Relaxed structures from a DFT study of ClF3 adsorbed on bare α-quartz SiO2(0001), closed by siloxane bridges

They can include metastable forms and reference structures, such as a clean host or a free molecule. Learned potentials proposed many of the starting structures, and made any amorphous part.

A slab (ClF3H14O77Si35), relaxed in r2SCAN+rVV10 with the first 56 atoms held:
130
Lattice="12.8783 0 0 -6.4392 11.153 0 0 0 29" pbc="T T F"
O 4.898 0.035 5
H 0.004 0.703 5.009
O 0.299 1.628 5
H 8.283 2.296 5.009
O 8.578 3.221 5
H 3.683 3.89 5.009
O 3.978 4.815 5
H -0.916 5.483 5.009
O -0.621 6.408 5
H 7.363 7.076 5.009
O 7.658 8.001 5
H 2.764 8.669 5.009
O 3.058 9.595 5
H -1.836 10.263 5.009
H 6.634 0.006 5.192
H 2.035 1.599 5.192
H 10.314 3.192 5.192
H 5.714 4.786 5.192
H 1.115 6.379 5.192
H -3.485 7.972 5.192
H 4.794 9.565 5.192
O 7.541 0.274 5.441
O 2.942 1.867 5.441
O -1.658 3.46 5.441
O 6.621 5.053 5.441
O 2.022 6.647 5.441
O -2.578 8.24 5.441
O 5.701 9.833 5.441
Si 4.106 0.968 6.098
Si -0.493 2.562 6.098
Si 7.786 4.155 6.098
Si 3.187 5.748 6.098
Si -1.413 7.341 6.098
Si 6.866 8.935 6.098
Si 2.267 10.528 6.098
O 9.677 0.513 6.697
O 5.077 2.107 6.697
O 0.478 3.7 6.697
O 8.757 5.293 6.697
O 4.157 6.887 6.697
O -0.442 8.48 6.697
O -5.042 10.073 6.697
O -0.869 1.538 7.291
O 7.41 3.131 7.291
O 2.81 4.724 7.291
O -1.789 6.317 7.291
O 6.49 7.911 7.291
O 1.891 9.504 7.291
O -2.709 11.097 7.291
Si 10.744 0.739 7.89
Si 6.144 2.333 7.89
Si 1.545 3.926 7.89
Si -3.054 5.519 7.89
Si 5.224 7.113 7.89
Si 0.625 8.706 7.89
Si -3.974 10.299 7.89
O 6.541 0.881 8.46
O 1.948 2.473 8.455
O 10.223 4.067 8.46
O 5.627 5.662 8.457
O 1.027 7.252 8.451
O -3.574 8.848 8.458
O 4.707 10.44 8.457
O 10.151 1.573 9.132
O 5.552 3.17 9.133
O 0.955 4.76 9.135
O -3.644 6.355 9.133
O 4.632 7.948 9.133
O 0.036 9.54 9.135
O -4.569 11.133 9.132
Si 1.861 1.48 9.713
Si 10.138 3.073 9.72
Si 5.542 4.67 9.719
Si 0.944 6.263 9.714
Si -3.657 7.854 9.72
Si 4.622 9.447 9.718
Si 0.022 11.04 9.721
O 7.704 0.242 10.692
O 0.547 1.589 10.661
O 3.098 1.829 10.691
O 8.827 3.179 10.671
O -1.497 3.422 10.692
O 4.23 4.781 10.667
O 6.786 5.021 10.691
O -0.37 6.376 10.66
O 2.186 6.62 10.684
O 7.91 7.959 10.67
O -2.414 8.211 10.69
O 3.311 9.555 10.669
O 5.867 9.8 10.688
O -1.291 11.144 10.672
Si 7.832 0.318 12.307
Si 0.502 1.428 12.281
Si 3.239 1.909 12.303
Si 8.787 3.027 12.297
Si -1.368 3.505 12.308
Si 4.19 4.62 12.293
Si 6.911 5.096 12.307
Si -0.41 6.213 12.284
Si 2.314 6.692 12.299
Si 7.869 7.803 12.295
Si -2.286 8.281 12.306
Si 3.269 9.4 12.294
Si 5.994 9.874 12.303
Si -1.331 10.99 12.298
O 8.864 1.475 12.709
O 4.274 3.065 12.685
O -0.321 4.658 12.682
O 7.944 6.252 12.708
O 3.345 7.847 12.705
O -1.256 9.438 12.712
O -5.85 11.033 12.7
O 2.836 5.271 12.846
O -1.758 6.862 12.85
O 3.758 0.493 12.858
O 6.378 0.596 12.938
O -0.834 2.087 12.854
O 1.775 2.193 12.933
O 7.439 3.68 12.857
O 10.058 3.787 12.936
O 5.457 5.38 12.935
O 0.86 6.967 12.932
O 6.522 8.46 12.856
O -3.74 8.561 12.937
O 1.923 10.055 12.856
O 4.542 10.157 12.934
Cl 1.358 3.598 15.344
F 3.082 3.551 15.354
F -0.361 3.697 15.462
F 1.435 4.373 16.758

A slab (ClF3H14O77Si35), relaxed in r2SCAN+rVV10 with the first 56 atoms held:
130
Lattice="12.8783 0 0 -6.4392 11.153 0 0 0 29" pbc="T T F"
O 4.898 0.035 5
H 0.004 0.703 5.009
O 0.299 1.628 5
H 8.283 2.296 5.009
O 8.578 3.221 5
H 3.683 3.89 5.009
O 3.978 4.815 5
H -0.916 5.483 5.009
O -0.621 6.408 5
H 7.363 7.076 5.009
O 7.658 8.001 5
H 2.764 8.669 5.009
O 3.058 9.595 5
H -1.836 10.263 5.009
H 6.634 0.006 5.192
H 2.035 1.599 5.192
H 10.314 3.192 5.192
H 5.714 4.786 5.192
H 1.115 6.379 5.192
H -3.485 7.972 5.192
H 4.794 9.565 5.192
O 7.541 0.274 5.441
O 2.942 1.867 5.441
O -1.658 3.46 5.441
O 6.621 5.053 5.441
O 2.022 6.647 5.441
O -2.578 8.24 5.441
O 5.701 9.833 5.441
Si 4.106 0.968 6.098
Si -0.493 2.562 6.098
Si 7.786 4.155 6.098
Si 3.187 5.748 6.098
Si -1.413 7.341 6.098
Si 6.866 8.935 6.098
Si 2.267 10.528 6.098
O 9.677 0.513 6.697
O 5.077 2.107 6.697
O 0.478 3.7 6.697
O 8.757 5.293 6.697
O 4.157 6.887 6.697
O -0.442 8.48 6.697
O -5.042 10.073 6.697
O -0.869 1.538 7.291
O 7.41 3.131 7.291
O 2.81 4.724 7.291
O -1.789 6.317 7.291
O 6.49 7.911 7.291
O 1.891 9.504 7.291
O -2.709 11.097 7.291
Si 10.744 0.739 7.89
Si 6.144 2.333 7.89
Si 1.545 3.926 7.89
Si -3.054 5.519 7.89
Si 5.224 7.113 7.89
Si 0.625 8.706 7.89
Si -3.974 10.299 7.89
O 6.542 0.881 8.46
O 1.945 2.475 8.459
O 10.224 4.067 8.459
O 5.625 5.662 8.459
O 1.034 7.254 8.45
O -3.574 8.847 8.457
O 4.708 10.442 8.459
O 10.144 1.573 9.129
O 5.552 3.17 9.133
O 0.953 4.762 9.133
O -3.643 6.355 9.134
O 4.633 7.949 9.133
O 0.037 9.54 9.135
O -4.569 11.133 9.131
Si 1.861 1.479 9.717
Si 10.136 3.071 9.718
Si 5.541 4.669 9.721
Si 0.945 6.264 9.712
Si -3.657 7.855 9.72
Si 4.624 9.448 9.719
Si 0.024 11.04 9.721
O 7.708 0.242 10.69
O 0.548 1.583 10.666
O 3.106 1.825 10.687
O 8.826 3.181 10.669
O -1.495 3.412 10.687
O 4.229 4.782 10.671
O 6.785 5.02 10.693
O -0.368 6.388 10.657
O 2.188 6.613 10.686
O 7.91 7.958 10.67
O -2.415 8.214 10.69
O 3.311 9.553 10.669
O 5.867 9.8 10.691
O -1.286 11.142 10.673
Si 7.835 0.32 12.305
Si 0.51 1.431 12.289
Si 3.241 1.907 12.302
Si 8.791 3.029 12.295
Si -1.364 3.503 12.302
Si 4.192 4.617 12.296
Si 6.913 5.096 12.308
Si -0.411 6.216 12.279
Si 2.316 6.689 12.298
Si 7.869 7.804 12.296
Si -2.286 8.284 12.305
Si 3.269 9.4 12.294
Si 5.994 9.876 12.306
Si -1.328 10.989 12.298
O 8.868 1.476 12.706
O 4.278 3.062 12.687
O -0.318 4.66 12.666
O 7.945 6.253 12.709
O 3.344 7.846 12.706
O -1.252 9.437 12.712
O -5.853 11.034 12.708
O -1.757 6.864 12.849
O 3.763 0.491 12.857
O 6.382 0.596 12.937
O -0.827 2.094 12.865
O 1.783 2.192 12.924
O 7.444 3.681 12.859
O 10.063 3.789 12.931
O 2.842 5.273 12.858
O 5.459 5.377 12.939
O 0.862 6.961 12.936
O 6.522 8.46 12.857
O -3.739 8.562 12.937
O 1.924 10.055 12.856
O 4.541 10.155 12.936
F 2.955 3.447 15.392
Cl 1.3 3.905 15.449
F -0.385 4.229 15.557
F 0.96 2.377 15.838

A slab (ClF3H14O77Si35), relaxed in r2SCAN+rVV10 with the first 56 atoms held:
130
Lattice="12.8783 0 0 -6.4392 11.153 0 0 0 29" pbc="T T F"
O 4.898 0.035 5
H 0.004 0.703 5.009
O 0.299 1.628 5
H 8.283 2.296 5.009
O 8.578 3.221 5
H 3.683 3.89 5.009
O 3.978 4.815 5
H -0.916 5.483 5.009
O -0.621 6.408 5
H 7.363 7.076 5.009
O 7.658 8.001 5
H 2.764 8.669 5.009
O 3.058 9.595 5
H -1.836 10.263 5.009
H 6.634 0.006 5.192
H 2.035 1.599 5.192
H 10.314 3.192 5.192
H 5.714 4.786 5.192
H 1.115 6.379 5.192
H -3.485 7.972 5.192
H 4.794 9.565 5.192
O 7.541 0.274 5.441
O 2.942 1.867 5.441
O -1.658 3.46 5.441
O 6.621 5.053 5.441
O 2.022 6.647 5.441
O -2.578 8.24 5.441
O 5.701 9.833 5.441
Si 4.106 0.968 6.098
Si -0.493 2.562 6.098
Si 7.786 4.155 6.098
Si 3.187 5.748 6.098
Si -1.413 7.341 6.098
Si 6.866 8.935 6.098
Si 2.267 10.528 6.098
O 9.677 0.513 6.697
O 5.077 2.107 6.697
O 0.478 3.7 6.697
O 8.757 5.293 6.697
O 4.157 6.887 6.697
O -0.442 8.48 6.697
O -5.042 10.073 6.697
O -0.869 1.538 7.291
O 7.41 3.131 7.291
O 2.81 4.724 7.291
O -1.789 6.317 7.291
O 6.49 7.911 7.291
O 1.891 9.504 7.291
O -2.709 11.097 7.291
Si 10.744 0.739 7.89
Si 6.144 2.333 7.89
Si 1.545 3.926 7.89
Si -3.054 5.519 7.89
Si 5.224 7.113 7.89
Si 0.625 8.706 7.89
Si -3.974 10.299 7.89
O 6.542 0.881 8.46
O 1.946 2.475 8.459
O 10.223 4.066 8.456
O 5.627 5.662 8.458
O 1.032 7.254 8.452
O -3.572 8.848 8.459
O 4.71 10.441 8.457
O 10.143 1.571 9.129
O 5.552 3.171 9.133
O 0.952 4.762 9.133
O -3.643 6.355 9.134
O 4.633 7.948 9.133
O 0.036 9.54 9.135
O -4.57 11.133 9.131
Si 1.861 1.479 9.718
Si 10.135 3.07 9.714
Si 5.543 4.67 9.719
Si 0.945 6.263 9.714
Si -3.654 7.855 9.72
Si 4.626 9.448 9.718
Si 0.023 11.04 9.721
O 7.707 0.242 10.69
O 0.548 1.585 10.666
O 3.104 1.825 10.69
O 8.827 3.181 10.667
O -1.494 3.412 10.681
O 4.231 4.785 10.669
O 6.787 5.021 10.691
O -0.363 6.385 10.665
O 2.192 6.612 10.684
O 7.912 7.961 10.67
O -2.411 8.209 10.691
O 3.313 9.556 10.668
O 5.869 9.8 10.689
O -1.287 11.144 10.673
Si 7.835 0.32 12.305
Si 0.511 1.432 12.29
Si 3.24 1.907 12.305
Si 8.792 3.028 12.293
Si -1.362 3.501 12.294
Si 4.198 4.617 12.293
Si 6.918 5.097 12.307
Si -0.406 6.213 12.288
Si 2.321 6.693 12.295
Si 7.872 7.806 12.295
Si -2.282 8.281 12.307
Si 3.273 9.404 12.292
Si 5.998 9.877 12.304
Si -1.328 10.99 12.298
O 8.869 1.476 12.705
O 4.28 3.062 12.682
O -0.316 4.654 12.667
O 7.949 6.254 12.707
O 3.349 7.85 12.703
O -1.249 9.438 12.71
O -5.849 11.034 12.706
O 3.764 0.492 12.859
O 6.382 0.597 12.937
O -0.829 2.092 12.861
O 1.782 2.193 12.929
O 7.447 3.682 12.858
O 10.066 3.788 12.926
O 2.85 5.278 12.861
O 5.464 5.378 12.938
O -1.751 6.864 12.854
O 0.87 6.957 12.94
O 6.525 8.461 12.857
O -3.735 8.562 12.937
O 1.926 10.056 12.855
O 4.544 10.158 12.934
F 3.022 3.447 15.314
Cl 1.489 4.226 15.384
F -0.082 4.904 15.552
F 0.947 2.938 16.189
